Relaxed structures: amorphous SiO2/HfO2 with an oxide layer of 75% Ga and 25% Ac

Each slab has the added oxide between SiO2 below and HfO2 above. Learned potentials melted, quenched and relaxed it. DFT then relaxed only its middle, for up to 12 steps.

A slab (Ac2Ga6Hf24O108Si24), relaxed in r2SCAN:
164
Lattice="10.5 0 0 0 10.5 0 0 0 29" pbc="T T F"
O 6.786 10.088 5.323
O 9.535 0.22 5.528
O 4.285 0.281 5.516
O 1.712 0.873 5.451
O 4.627 8.132 5.582
O 4.343 5.45 5.83
O 7.779 2.079 5.882
O 3.583 2.873 5.875
O 2.183 6.984 5.898
Si 5.308 9.598 5.934
Si 8.001 0.454 6.061
Si 3.167 1.306 6.084
O 9.868 6.897 6.207
Si 0.483 0.132 6.263
Si 3.774 6.914 6.294
O 8.024 4.979 6.474
O 0.832 9.074 6.536
Si 4.42 4.039 6.658
Si 0.841 7.464 6.685
Si 7.532 3.424 6.806
O 5.934 3.531 6.864
Si 8.569 6.41 7.096
O 7.524 7.674 7.338
O 5.565 9.463 7.53
O 7.997 10.326 7.59
O 0.487 0.898 7.71
O 3.092 1.121 7.689
O 3.866 6.94 7.938
Si 7.041 9.083 8.092
O 8.294 2.97 8.157
O 3.903 4.361 8.172
O 1.005 6.893 8.209
O 9.058 6.115 8.607
Si 1.804 0.98 8.654
Si 3.947 5.738 9.045
Si 10.348 6.723 9.356
O 1.458 2.243 9.607
O 6.385 2.228 9.591
O 2.102 10.203 9.632
Si 7.839 2.991 9.67
O 6.877 9.259 9.727
O 5.327 5.703 9.899
O 9.95 8.181 9.908
O 7.619 4.503 10.159
O 2.828 5.819 10.182
O 3.787 2.569 10.507
O 0.323 5.78 10.582
O 8.861 2.293 10.657
Si 5.321 2.245 10.786
O 9.944 0.026 10.996
Si 2.253 2.445 10.989
Si 6.327 4.996 10.966
Si 6.473 9.924 11.169
Si 2.216 9.974 11.237
O 5.296 0.653 11.265
Si 1.734 5.425 11.29
Si 10.04 8.939 11.341
Si 8.997 1.101 11.735
O 5.742 3.59 11.681
O 1.776 3.83 11.672
O 1.106 8.924 11.832
O 3.502 9.165 11.765
O 7.597 0.31 11.893
O 2.196 1.042 11.879
O 6.808 6.108 12.009
O 6.034 8.736 12.175
O 9.02 8.376 12.392
O 2.012 6.232 12.686
Si 6.167 7.285 12.926
Ga 3.017 7.823 13.015
O 9.48 1.659 13.117
O 4.628 6.718 13.174
Ac 4.322 0.511 13.913
O 9.972 6.168 14.012
Ga 8.883 7.569 14.051
O 6.997 7.391 14.28
O 2.876 8.959 14.416
O 0.496 3.238 14.483
O 3.021 4.07 14.499
Hf 0.996 5.118 14.541
Ga 4.348 5.349 14.578
Si 9.736 2.213 14.66
O 8.471 3.101 15.111
O 5.883 1.785 15.301
O 8.862 8.793 15.377
O 10.227 0.947 15.504
O 3.482 6.581 15.586
O 5.187 9.663 15.665
O 5.655 4.807 15.776
O 3.344 1.362 15.899
Ga 6.841 3.26 15.863
Ga 2.691 3.053 16.102
Ga 10.05 9.87 16.349
O 0.913 5.312 16.411
Hf 3.49 8.536 16.364
Hf 7.106 8.732 16.714
O 1.147 9.046 16.964
Hf 5.197 0.975 17.116
O 5.289 7.71 17.278
O 1.394 2.548 17.35
O 3.179 4.271 17.469
Hf 4.535 5.805 17.46
O 8.605 9.97 17.502
O 6.79 2.844 17.653
O 7.848 7.201 17.654
O 3.546 10.037 17.821
O 3.001 7.158 18.015
O 6.242 10.096 18.057
Hf 0.873 4.47 18.219
Hf 1.984 0.925 18.376
O 4.246 1.995 18.474
O 9.656 3.565 18.501
Hf 1.175 7.924 18.699
O 0.004 6.235 18.823
O 0.159 0.483 18.871
Hf 7.938 3.341 19.245
O 5.009 5.037 19.186
Hf 8.643 6.958 19.455
Hf 8.901 10.309 19.489
Hf 3.696 3.565 19.573
O 9.967 8.55 19.572
Ac 4.767 8.809 19.699
O 2.1 4.757 19.841
O 7.755 1.504 19.987
O 2.3 1.871 20.023
O 7.689 5.203 19.966
O 7.463 8.63 20.022
O 2.279 8.802 20.017
O 3.595 3.394 21.648
O 8.846 3.39 21.644
O 3.596 6.892 21.646
O 8.845 6.888 21.645
O 3.595 10.391 21.647
O 8.844 10.388 21.645
O 1.067 3.39 21.843
O 6.318 3.389 21.842
O 1.067 6.891 21.842
O 6.316 6.889 21.84
O 1.067 10.391 21.842
O 6.316 10.389 21.84
Hf 2.179 1.641 22.131
Hf 7.429 1.639 22.127
Hf 2.18 5.142 22.131
Hf 7.431 5.139 22.127
Hf 2.181 8.641 22.13
Hf 7.429 8.64 22.127
Hf 4.844 3.389 23.232
Hf 10.092 3.389 23.231
Hf 4.843 6.889 23.231
Hf 10.092 6.888 23.23
Hf 4.844 10.389 23.232
Hf 10.094 10.388 23.231
O 3.546 1.642 23.605
O 8.795 1.642 23.602
O 3.546 5.146 23.607
O 8.796 5.141 23.603
O 3.546 8.642 23.606
O 8.796 8.64 23.602
O 0.738 1.639 23.655
O 5.988 1.639 23.653
O 0.737 5.139 23.653
O 5.988 5.138 23.653
O 0.738 8.64 23.654
O 5.989 8.639 23.651

A slab (Ac2Ga6Hf24O108Si24), relaxed in r2SCAN:
164
Lattice="10.5 0 0 0 10.5 0 0 0 29" pbc="T T F"
O 10.209 9.089 5.386
O 7.659 10.104 5.377
O 9.969 1.146 5.474
O 5.818 1.536 5.491
O 5.078 9.391 5.451
O 4.571 6.675 5.567
O 2.568 8.235 5.587
O 1.618 2.688 5.737
O 4.926 4.071 5.938
Si 9.177 10.267 5.907
Si 6.171 0 5.952
O 2.42 5.132 5.978
Si 4.148 8.184 6.041
O 7.561 3.459 6.126
Si 1.2 8.951 6.101
O 1.77 10.483 6.112
Si 0.911 1.338 6.243
Si 6.017 2.934 6.33
Si 4.015 5.354 6.355
Si 1.333 4.062 6.571
O 10.188 4.301 6.578
Si 8.727 3.839 7.215
O 0.701 8.116 7.405
O 9.097 10.41 7.547
O 6.209 0.022 7.582
O 4.386 8.223 7.663
O 0.667 1.459 7.842
O 5.759 2.565 7.901
O 4.184 5.686 7.964
O 1.819 3.884 8.093
O 8.077 5.046 8.076
O 8.884 2.545 8.188
Si 9.695 1.157 8.433
Si 5.887 1.155 8.692
Si 4.749 7.035 8.724
O 6.361 6.863 8.934
Si 0.97 7.788 8.939
O 1.389 6.244 9.199
Si 7.338 5.638 9.368
O 4.582 0.723 9.518
Si 1.654 4.613 9.556
O 7.112 1.14 9.726
O 2.129 8.653 9.668
O 10.131 8.441 9.781
O 9.96 0.662 9.919
O 6.662 4.369 10.154
O 4.157 7.243 10.198
O 3.083 4.248 10.37
O 8.321 6.337 10.454
O 0.505 4.324 10.612
Si 9.83 9.761 10.737
Si 3.071 8.204 10.912
Si 4.342 0.505 11.09
Si 7.331 0.891 11.297
O 3.707 9.598 11.428
O 8.345 10.132 11.449
O 3.505 1.775 11.573
Si 3.569 3.407 11.676
Si 6.708 3.859 11.705
O 5.824 0.404 11.912
O 7.471 2.397 11.921
O 0.411 9.689 11.915
Si 7.824 6.566 11.995
O 5.12 3.719 12.099
O 2.462 7.474 12.245
O 6.475 7.366 12.273
O 7.6 4.968 12.525
Ac 0.526 5.691 12.62
O 9.069 7.324 12.712
O 2.464 3.667 12.856
O 0.655 1.515 13.126
Si 0.748 10.379 13.374
O 2.206 9.901 13.816
Si 1.519 2.683 13.879
Ga 3.022 8.324 13.927
Ga 5.819 10.322 13.866
Ga 5.939 7.333 14.023
O 4.791 8.833 14.032
O 4.629 6.121 14.056
O 7.468 9.755 14.32
O 0.535 3.88 14.392
O 10.169 9.844 14.457
Hf 9.009 8.195 14.717
O 5.527 1.338 14.81
O 2.463 1.839 14.849
O 10.033 6.402 14.856
O 7.262 7.266 15.291
Ga 4.126 2.295 15.433
O 2.543 7.302 15.404
Ga 3.72 5.792 15.519
O 3.481 4.019 15.739
Ga 9.984 4.784 15.781
O 8.783 3.391 16.175
Ac 7.785 0.689 16.334
O 9.014 8.767 16.755
O 0.787 5.154 17.117
O 3.729 2.028 17.252
O 6.383 2.501 17.277
O 6.161 5.758 17.338
O 8.778 5.818 17.291
O 6.4 9.233 17.322
O 3.631 9.428 17.25
O 1.152 2.223 17.438
O 3.364 5.885 17.393
O 1.111 9.382 17.352
Hf 7.486 7.507 17.53
Hf 2.458 7.794 17.527
Hf 2.403 3.891 17.617
Hf 7.505 4.165 17.605
Hf 2.39 0.504 17.805
O 9.212 0.608 18.365
Hf 10.105 9.259 18.678
Hf 10.192 5.749 18.822
Hf 5.081 9.369 18.838
Hf 5.131 2.211 18.877
Hf 10.28 2.247 18.92
O 9.058 3.874 18.936
Hf 4.879 5.823 18.91
O 3.851 3.967 18.992
O 3.83 7.644 19.035
O 9.01 7.582 19.039
O 1.072 7.386 19.061
O 3.786 0.535 19.226
O 6.317 0.561 19.333
O 1.119 4.041 19.348
O 6.324 7.488 19.297
O 1.062 0.497 19.371
O 6.346 4.048 19.356
O 5.187 2.267 20.975
O 10.437 2.265 20.971
O 5.19 5.765 20.974
O 10.442 5.768 20.973
O 5.19 9.268 20.975
O 10.44 9.269 20.974
O 2.465 2.267 21.173
O 7.716 2.265 21.17
O 2.469 5.765 21.171
O 7.718 5.766 21.168
O 2.468 9.267 21.171
O 7.717 9.266 21.177
Hf 1.354 0.515 21.456
Hf 6.605 0.516 21.46
Hf 1.355 4.016 21.458
Hf 6.604 4.016 21.457
Hf 1.357 7.516 21.457
Hf 6.606 7.515 21.459
Hf 3.94 2.266 22.562
Hf 9.191 2.265 22.558
Hf 3.942 5.764 22.561
Hf 9.191 5.765 22.559
Hf 3.942 9.266 22.56
Hf 9.194 9.265 22.562
O 5.238 0.517 22.933
O 10.49 0.517 22.93
O 5.237 4.015 22.931
O 10.487 4.015 22.928
O 5.239 7.514 22.931
O 10.489 7.517 22.93
O 2.797 0.516 22.984
O 8.048 0.518 22.986
O 2.795 4.016 22.986
O 8.046 4.016 22.981
O 2.798 7.517 22.983
O 8.048 7.513 22.985

A slab (Ac2Ga6Hf24O108Si24), relaxed in r2SCAN:
164
Lattice="10.5 0 0 0 10.5 0 0 0 29" pbc="T T F"
O 7.376 3.233 5.06
O 6.539 0.26 5.468
Si 7.037 1.801 5.845
O 9.09 5.178 5.96
O 6.461 5.6 6.014
Si 7.638 4.477 6.101
O 8.537 1.467 6.373
O 10.352 9.984 6.43
O 4.227 7.091 6.474
O 6.605 8.215 6.533
O 5.668 2.308 6.585
O 0.634 2.072 6.653
O 10.481 7.232 6.688
Si 6.073 9.755 6.685
Si 5.798 6.813 6.843
O 4.453 9.65 6.822
Si 9.944 0.983 6.96
O 2.06 8.692 6.955
O 3.15 3.108 7.05
O 0.946 4.693 7.062
Si 10.15 5.696 7.086
Si 0.469 8.68 7.206
Si 3.575 8.362 7.292
Si 1.544 3.213 7.391
O 7.687 3.846 7.599
Si 4.573 2.698 7.711
O 6.627 10.364 8.101
O 5.784 6.479 8.451
O 9.738 0.863 8.56
O 5.279 3.87 8.626
O 9.519 5.755 8.579
O 4.537 1.378 8.667
O 0.088 8.867 8.788
O 3.736 7.984 8.881
O 1.504 2.949 8.979
Si 6.876 3.673 8.983
Si 5.978 0.838 9.232
O 6.967 2.13 9.482
Si 10.167 10.211 9.587
Si 4.765 6.968 9.659
O 7.461 4.788 9.99
Si 8.82 5.707 10.03
O 0.967 0.426 10.31
Si 1.388 2.021 10.301
O 3.861 5.805 10.345
O 8.632 7.236 10.453
O 8.915 9.866 10.527
O 5.869 0.072 10.631
O 5.598 7.64 10.871
O 2.835 2.057 11.001
O 9.697 5.015 11.162
O 0.282 2.624 11.32
Si 8.924 8.482 11.453
O 1.723 4.801 11.583
Si 3.219 5.396 11.783
Si 0.276 4.16 11.947
Si 5.919 0.297 12.23
O 4.048 4.034 12.302
O 10.264 8.688 12.274
Si 3.566 2.486 12.362
Si 6.089 7.941 12.398
O 7.624 8.463 12.408
O 4.747 1.399 12.59
O 7.274 0.932 12.826
O 3.235 6.583 12.842
O 5.376 9.375 12.883
Ac 0.268 0.223 13.439
O 5.918 6.675 13.361
O 0.007 3.949 13.489
O 2.646 2.132 13.677
O 2.559 9.588 13.916
Ga 2.541 7.721 14.12
O 0.861 7.031 14.241
O 7.255 3.756 14.34
Ga 7.073 1.874 14.419
Ga 5.982 5.255 14.443
O 8.881 6.312 14.585
Hf 3.702 0.615 14.789
O 9.558 9.03 14.934
O 4.546 4.274 15.027
Si 9.99 7.406 14.978
O 5.577 1.062 15.107
Ac 1.498 4.023 15.233
O 8.441 1.096 15.457
Ga 8.429 4.773 15.457
O 0.684 1.606 15.559
O 3.155 7.016 15.757
Ga 8.292 9.825 16.042
O 6.771 5.623 16.131
O 9.698 3.782 16.31
O 3.417 2.544 16.473
Si 4.65 3.626 16.494
O 3.238 10.391 16.479
O 10.297 7.237 16.572
O 7.345 8.456 16.728
Hf 9.987 1.867 17.093
O 5.954 2.991 17.194
O 4.354 4.854 17.596
Hf 3.189 6.629 17.604
Hf 6.792 6.913 17.74
O 8.524 0.215 17.811
O 1.565 5.23 17.788
O 1.075 0.11 17.953
Hf 2.861 1.117 17.964
O 5.063 0.456 18.203
O 1.062 2.596 18.175
O 8.508 5.905 18.21
O 4.795 7.692 18.237
Hf 10.471 6.517 18.313
Hf 6.817 1.63 18.399
O 8.546 2.807 18.576
O 1.826 7.687 18.625
O 3.339 2.741 19.357
Hf 1.671 3.995 19.449
O 9.965 8.126 19.41
O 6.923 8.191 19.411
Hf 5.134 9.393 19.397
Hf 4.933 4.062 19.524
Ga 8.362 4.422 19.48
Hf 1.192 9.403 19.463
Hf 8.486 9.473 19.508
O 6.618 5.293 19.804
O 3.118 10.243 19.757
O 6.219 2.644 19.888
O 10.271 5.023 19.875
O 3.218 5.331 19.949
O 6.788 0.124 19.964
O 10.108 0.12 20.063
O 1.42 4.152 21.594
O 4.914 4.153 21.593
O 8.417 4.157 21.588
O 1.414 9.403 21.591
O 4.923 9.405 21.589
O 8.413 9.405 21.591
O 1.416 1.428 21.791
O 4.919 1.429 21.785
O 8.417 1.433 21.776
O 1.419 6.678 21.787
O 4.917 6.68 21.783
O 8.416 6.681 21.784
Hf 3.166 0.316 22.074
Hf 6.669 0.313 22.073
Hf 10.164 0.316 22.075
Hf 3.168 5.563 22.079
Hf 6.666 5.565 22.074
Hf 10.166 5.567 22.074
Hf 1.417 2.901 23.178
Hf 4.919 2.898 23.176
Hf 8.417 2.9 23.17
Hf 1.417 8.15 23.174
Hf 4.918 8.149 23.174
Hf 8.416 8.15 23.175
O 6.665 4.19 23.544
O 10.165 4.193 23.546
O 3.167 9.443 23.543
O 6.666 9.442 23.549
O 10.162 9.443 23.547
O 6.671 1.749 23.599
O 3.168 1.75 23.602
O 10.162 1.752 23.601
O 3.166 4.191 23.552
O 3.169 7.002 23.602
O 6.665 6.999 23.601
O 10.167 7.001 23.6

A slab (Ac2Ga6Hf24O108Si24), relaxed in r2SCAN:
164
Lattice="10.5 0 0 0 10.5 0 0 0 29" pbc="T T F"
O 6.931 1.698 5.187
O 6.355 4.455 5.417
O 7.755 9.486 5.411
O 8.863 3.273 5.536
O 6.727 7.056 5.686
Si 7.271 3.165 5.831
O 9.401 7.14 5.774
Si 6.895 0.259 5.989
O 0.881 2.665 6.024
O 5.298 10.439 5.991
O 4.234 6.1 6.101
Si 8.002 7.991 6.073
Si 5.842 5.8 6.232
O 1.516 6.285 6.24
O 3.029 1.208 6.609
O 3.01 3.944 6.631
Si 10.006 3.238 6.673
Si 2.876 5.554 6.825
Si 10.464 6.344 6.78
Si 2.219 2.569 6.943
O 10.113 4.796 7.119
Si 4.367 0.51 7.194
O 7.133 3.147 7.444
O 7.339 0.576 7.547
O 8.03 8.326 7.658
O 6.109 5.636 7.819
O 9.803 2.257 7.992
O 5.075 1.674 8.097
O 10.271 7.116 8.204
O 4.183 9.731 8.157
Si 6.678 1.872 8.314
O 2.779 5.827 8.425
O 1.797 2.549 8.523
Si 8.895 7.682 8.863
Si 0.406 2.151 9.175
Si 6.359 6.344 9.257
O 5.621 7.796 9.256
O 7.952 6.497 9.426
Si 4.393 8.821 9.473
O 0.679 0.741 9.938
O 6.986 2.187 9.886
Si 2.485 6.427 9.891
O 3.069 7.955 9.866
O 9.153 8.727 10.037
O 0.035 3.295 10.222
O 5.841 5.508 10.538
O 0.982 6.367 10.467
O 4.736 9.825 10.719
O 8.579 0.537 10.862
O 3.255 5.429 10.882
Si 7.739 1.825 11.277
Si 9.063 9.594 11.367
Si 0.998 0.439 11.511
Si 4.652 4.986 11.508
O 4.745 3.398 11.629
Si 10.33 3.178 11.81
O 2.418 10.265 11.771
Si 0.307 6.14 11.936
O 9.265 6.592 11.854
O 8.714 2.931 11.959
O 0.007 9.784 12.036
Si 3.943 9.873 12.146
O 0.7 1.856 12.316
O 0.349 4.553 12.437
O 6.773 1.344 12.534
O 8.099 9.162 12.624
O 4.271 8.43 12.837
Ga 5.082 2.201 12.886
O 4.616 5.72 12.995
O 1.112 7.025 13.009
O 4.309 0.569 13.166
Ga 8.461 7.264 13.316
O 6.686 7.206 13.358
Si 5.118 7.197 13.512
Ga 7.405 10.456 13.82
O 5.012 2.923 14.536
Si 0.694 7.18 14.614
O 9.55 6.956 14.702
O 8.802 0.512 14.769
O 4.796 7.223 15.112
O 0.968 8.676 15.129
O 6.024 10.202 15.108
O 1.6 6.059 15.346
Ac 3.535 4.945 15.766
Ac 1.459 0.271 15.879
Hf 5.172 1.489 15.916
Ga 5.156 8.777 16.043
Ga 8.639 1.649 16.151
O 10.325 2.291 16.343
O 6.927 2.362 16.323
O 3.334 2.169 16.379
O 3.526 9.413 16.55
O 4.221 6.323 17.739
O 5.647 8.662 17.815
O 5.186 1.216 18.022
O 5.024 3.809 17.956
O 1.711 3.955 18.004
O 1.331 9.298 18
O 8.559 1.379 18.068
O 8.58 3.873 18.14
O 8.64 9.222 18.11
O 1.579 1.403 18.206
O 8.573 6.742 18.177
O 1.463 6.802 18.152
Hf 3.13 8.025 18.156
Hf 10.408 2.815 18.344
Hf 6.842 2.805 18.441
Hf 3.297 2.676 18.451
Hf 10.26 8.007 18.54
Ga 7.186 8.064 18.659
Hf 4.956 5.438 19.498
Hf 8.616 0.112 19.643
Hf 8.549 5.334 19.6
Hf 1.624 5.386 19.605
O 3.414 9.47 19.568
Hf 5.176 0.01 19.67
Hf 1.569 0.06 19.671
O 6.729 4.312 19.79
O 10.389 4.305 19.787
O 3.35 4.223 19.883
O 10.305 1.528 20.033
O 6.681 6.787 19.973
O 6.874 9.503 19.953
O 10.33 9.458 19.999
O 3.384 1.449 20.077
O 6.814 1.54 20.059
O 3.318 6.827 20.055
O 10.299 6.772 20.12
O 1.563 0.386 21.736
O 5.066 0.387 21.735
O 8.562 0.381 21.733
O 1.558 5.635 21.734
O 5.064 5.638 21.731
O 8.567 5.631 21.732
O 1.564 2.912 21.924
O 5.063 2.913 21.922
O 8.563 2.907 21.928
O 1.564 8.162 21.925
O 5.063 8.164 21.923
O 8.565 8.158 21.924
Hf 3.313 1.796 22.217
Hf 6.812 1.794 22.218
Hf 10.314 1.793 22.216
Hf 3.312 7.047 22.214
Hf 6.812 7.045 22.212
Hf 10.313 7.042 22.218
Hf 1.563 4.379 23.316
Hf 5.064 4.38 23.313
Hf 8.564 4.378 23.316
Hf 1.564 9.629 23.317
Hf 5.064 9.63 23.316
Hf 8.563 9.627 23.316
O 3.314 0.421 23.687
O 6.814 0.421 23.692
O 10.311 0.419 23.688
O 3.314 3.23 23.742
O 6.81 3.231 23.742
O 10.315 3.228 23.742
O 3.312 5.671 23.684
O 6.813 5.672 23.684
O 10.311 5.669 23.692
O 3.315 8.479 23.744
O 6.812 8.479 23.739
O 10.314 8.478 23.744

A slab (Ac2Ga6Hf24O108Si24), relaxed in r2SCAN:
164
Lattice="10.5 0 0 0 10.5 0 0 0 29" pbc="T T F"
O 0.493 5.216 5.178
O 2.573 7.153 5.365
O 10.473 7.84 5.62
O 10.097 2.412 5.781
Si 1.056 6.641 5.803
O 5.292 7.533 5.885
O 3.752 9.564 5.918
O 7.954 8.522 6.031
Si 0.107 3.94 6.17
O 7.368 5.939 6.245
Si 3.743 7.962 6.218
O 5.491 1.182 6.384
Si 6.806 7.455 6.501
O 10.063 10.273 6.508
Si 9.496 8.738 6.573
O 2.925 1.389 6.656
Si 4.159 0.345 6.81
O 8.011 1.134 6.918
Si 9.605 1.288 6.889
O 1.523 3.655 6.874
O 6.892 3.44 7.038
O 9.396 4.462 7.107
Si 6.64 1.864 7.315
Si 7.82 4.749 7.271
O 1.114 6.364 7.395
Si 2.595 2.684 7.547
O 3.295 7.754 7.782
O 3.906 3.559 7.866
O 6.683 7.696 8.113
O 9.544 8.254 8.134
O 5.128 5.672 8.334
O 4.412 10.347 8.346
O 10.08 1.79 8.383
Si 2.109 6.927 8.527
O 7.615 5.301 8.789
O 6.284 1.548 8.88
O 2.072 2.208 8.983
Si 4.027 4.717 8.987
Si 6.416 6.373 8.997
O 2.712 5.611 9.268
Si 10.489 8.796 9.416
Si 0.712 1.443 9.496
O 1.304 7.862 9.526
O 0.656 10.318 9.476
Si 5.381 0.303 9.559
O 6.145 9.505 10.08
O 4.578 4.005 10.332
O 6.148 6.874 10.496
O 9.557 8.549 10.658
O 0.141 2.262 10.826
O 4.772 1.004 10.87
Ac 7.998 2.548 11.22
Si 6.088 8.336 11.25
O 8.672 0.352 11.51
O 2.342 1.55 11.538
Si 8.839 9.313 11.904
Si 4.678 4.198 11.962
Si 3.819 1.338 12.141
O 7.434 8.52 12.092
Si 1.13 2.441 12.178
O 4.811 8.451 12.188
O 6.235 4.273 12.335
O 3.631 5.346 12.338
O 1.404 3.997 12.423
O 4.256 2.788 12.733
O 1.344 6.691 12.782
Si 2.145 5.332 13.073
O 9.675 8.762 13.207
O 8.447 3.001 13.335
O 3.844 0.344 13.384
O 8.416 5.718 13.408
O 0.619 1.664 13.45
Ga 4.289 9.085 13.806
O 7.431 0.234 13.975
Ga 8.839 7.23 14.208
Hf 1.005 8.159 14.184
Hf 7.122 4.546 14.258
O 3.083 7.952 14.612
Ga 8.315 1.724 14.687
O 2.443 5.149 14.662
O 5.397 5.729 14.698
O 7.2 7.973 14.749
O 1.176 10.029 14.882
Si 0.779 1.101 15.01
Si 7.012 9.596 15.028
O 5.383 9.634 15.211
O 6.891 2.757 15.337
O 10.277 7.265 15.31
Ga 3.696 6.251 15.359
O 9.814 1.407 15.623
Ac 4.657 1.722 15.755
O 2 1.854 15.77
Ga 6.228 6.893 16.047
O 7.557 5.53 16.123
O 7.879 9.798 16.346
O 4.507 6.94 16.885
O 3.727 3.256 17.41
O 3.518 0.399 17.57
O 1.331 7.638 17.646
O 0.937 3.757 17.7
O 0.934 0.336 17.805
O 6.1 0.704 17.782
O 6.775 7.485 17.831
Hf 2.078 2.185 17.876
O 6.188 3.743 17.909
Hf 2.259 9.304 17.995
Hf 7.558 5.268 18.136
Hf 7.534 9.473 18.249
Ga 7.251 2.191 18.419
O 8.569 3.519 18.625
O 9.359 5.912 18.684
O 8.471 0.808 18.763
O 9.259 8.891 19.03
Hf 4.624 3.764 19.227
Hf 4.991 7.198 19.178
Hf 0.16 7.323 19.212
O 3.821 8.923 19.191
Hf 4.757 0.417 19.321
Hf 10.406 4.085 19.265
O 3.895 5.616 19.296
Hf 10.246 0.284 19.39
O 3.474 2.049 19.591
O 0.717 2.128 19.731
O 6.44 5.738 19.769
O 1.181 9.198 19.789
O 6.234 9.276 19.783
O 6.087 2.112 19.881
O 1.075 5.656 19.882
O 10.318 3.895 21.45
O 5.066 0.397 21.457
O 10.317 0.394 21.453
O 5.066 3.901 21.46
O 5.065 7.397 21.46
O 10.315 7.394 21.45
O 7.596 0.393 21.644
O 7.596 3.893 21.645
O 2.346 0.393 21.657
O 2.347 3.892 21.654
O 2.346 7.395 21.655
O 7.593 7.391 21.652
Hf 1.233 2.143 21.939
Hf 6.481 2.143 21.935
Hf 1.234 5.643 21.935
Hf 6.479 5.641 21.943
Hf 1.232 9.143 21.938
Hf 6.481 9.143 21.937
Hf 3.82 0.393 23.045
Hf 9.067 0.391 23.036
Hf 3.819 3.893 23.046
Hf 9.069 3.891 23.035
Hf 3.819 7.393 23.047
Hf 9.07 7.39 23.036
O 5.116 2.147 23.412
O 10.364 2.146 23.41
O 5.116 5.644 23.422
O 10.365 5.641 23.407
O 5.118 9.146 23.416
O 10.365 9.139 23.41
O 2.674 2.143 23.471
O 7.923 2.141 23.459
O 2.673 5.644 23.466
O 7.924 5.639 23.464
O 2.675 9.144 23.47
O 7.924 9.144 23.459

A slab (Ac2Ga6Hf24O108Si24), relaxed in r2SCAN:
164
Lattice="10.5 0 0 0 10.5 0 0 0 29" pbc="T T F"
O 1.396 0.926 5.295
O 4.021 1.155 5.337
O 2.792 8.955 5.342
O 6.609 2.054 5.491
O 0.823 3.657 5.601
O 9.337 1.757 5.743
Si 2.76 0.124 5.755
O 4.261 6.503 5.792
O 4.731 3.863 5.865
Si 0.438 2.083 5.985
Si 5.057 2.26 6.023
O 1.676 6.366 6.19
Si 2.963 7.455 6.173
O 9.622 5.495 6.402
Si 7.914 2.068 6.496
Si 0.707 5.04 6.539
Si 5.08 5.308 6.59
O 6.716 5.609 6.603
O 8.079 3.522 7.2
Si 8.201 5.135 7.172
O 2.84 0.066 7.375
O 0.707 1.94 7.567
O 5.08 1.998 7.636
O 3.342 8.028 7.65
O 7.493 1.018 7.686
O 5.368 9.921 7.949
O 1.086 4.467 8.051
O 4.499 5.243 8.12
Si 3.788 9.513 8.143
Si 6.01 0.874 8.365
O 8.447 5.785 8.629
Si 0.792 3.009 8.77
O 8.391 8.511 9.337
O 6.208 6.86 9.372
Si 7.806 6.967 9.549
Si 4.926 5.843 9.591
O 9.9 2.974 9.661
O 3.476 9.45 9.721
O 1.959 2.516 9.776
O 6.101 1.224 9.895
O 8.811 0.627 10.175
O 3.81 6.807 10.277
O 5.275 4.544 10.481
Si 8.91 9.548 10.506
Ga 5.465 2.764 10.59
Si 8.957 2.149 10.672
Si 3.666 8.326 10.897
O 10.437 9.247 10.937
O 7.538 3.04 11.051
O 8.206 6.677 11.098
Si 2.476 1.963 11.227
O 4.06 1.929 11.351
O 1.752 0.545 11.646
O 2.257 8.399 11.767
O 7.986 9.226 11.832
O 4.816 8.723 11.905
Si 1.158 9.568 11.969
O 9.334 2.226 12.296
O 1.983 3.038 12.315
Si 7.942 7.692 12.33
Si 7.998 3.135 12.683
O 6.658 7.211 13.196
O 8.303 4.546 13.316
O 6.812 2.402 13.497
O 9.069 7.366 13.483
O 0.656 9.491 13.546
Si 2.156 3.432 13.849
O 2.959 4.848 13.951
Ga 7.699 5.979 14.188
Ac 4.792 8.733 14.22
O 0.619 3.581 14.343
Ga 10.443 8.055 14.507
O 2.679 2.199 14.831
O 0.957 6.5 14.778
O 5.313 0.843 15.043
Si 6.604 1.857 15.026
Si 2.506 5.924 15.107
O 8.001 0.996 15.286
O 3.449 7.159 15.293
Ac 0.378 1.255 15.623
Ga 0.114 4.812 15.624
O 6.647 6.098 15.696
O 9.164 6.045 15.786
O 9.628 9.084 15.927
Ga 3.801 1.232 16.042
Ga 7.926 9.849 16.026
O 6.315 3.025 16.086
O 6.391 8.947 16.136
O 2.707 10.235 16.225
O 2.095 4.886 16.331
O 9.656 3.431 16.385
Si 7.859 6.173 16.728
O 4.065 2.319 17.57
O 7.98 7.459 17.744
O 0.969 2.398 17.877
O 7.745 4.993 17.863
O 0.975 7.788 17.898
O 4.347 7.751 17.903
O 7.971 10.108 17.939
O 0.655 10.317 17.923
Hf 6.041 3.502 18.028
Hf 2.686 9.008 18.008
O 4.523 10.254 18.026
O 4.403 4.837 18.052
O 7.876 2.461 18.189
Hf 2.542 3.82 18.201
Hf 6.02 8.884 18.206
O 0.707 4.922 18.317
Hf 9.748 8.85 18.269
Hf 9.635 3.517 18.378
Hf 7.86 0.981 19.537
Hf 0.929 1.052 19.509
Hf 4.28 1.065 19.524
Hf 4.394 6.296 19.477
O 5.933 2.152 19.554
Hf 7.849 6.2 19.628
Hf 0.977 6.435 19.561
O 6.169 7.413 19.641
O 2.642 2.252 19.733
O 9.631 7.379 19.694
O 2.698 7.467 19.707
O 9.698 2.052 19.802
O 2.579 10.129 19.805
O 2.651 4.942 19.939
O 6.186 4.862 19.941
O 6.204 10.114 19.949
O 9.344 4.792 20.014
O 9.581 10.045 19.965
O 0.853 0.752 21.63
O 4.363 0.752 21.632
O 7.853 0.753 21.633
O 0.857 6.004 21.63
O 4.361 6.001 21.631
O 7.855 6.003 21.631
O 0.857 3.473 21.819
O 4.359 3.471 21.821
O 7.861 3.473 21.823
O 0.853 8.724 21.834
O 4.357 8.723 21.831
O 7.851 8.722 21.832
Hf 2.609 4.587 22.108
Hf 6.11 4.589 22.108
Hf 9.609 4.587 22.11
Hf 2.605 9.835 22.114
Hf 6.105 9.839 22.12
Hf 9.602 9.836 22.117
Hf 0.855 2 23.213
Hf 4.357 2.001 23.215
Hf 7.857 2.001 23.217
Hf 0.854 7.246 23.22
Hf 4.356 7.247 23.219
Hf 7.852 7.247 23.221
O 2.605 0.701 23.587
O 6.106 0.705 23.596
O 9.602 0.701 23.589
O 2.606 3.143 23.633
O 6.108 3.147 23.634
O 9.61 3.145 23.639
O 2.605 5.947 23.586
O 6.106 5.95 23.59
O 9.606 5.949 23.588
O 2.605 8.39 23.642
O 6.102 8.394 23.648
O 9.601 8.391 23.644
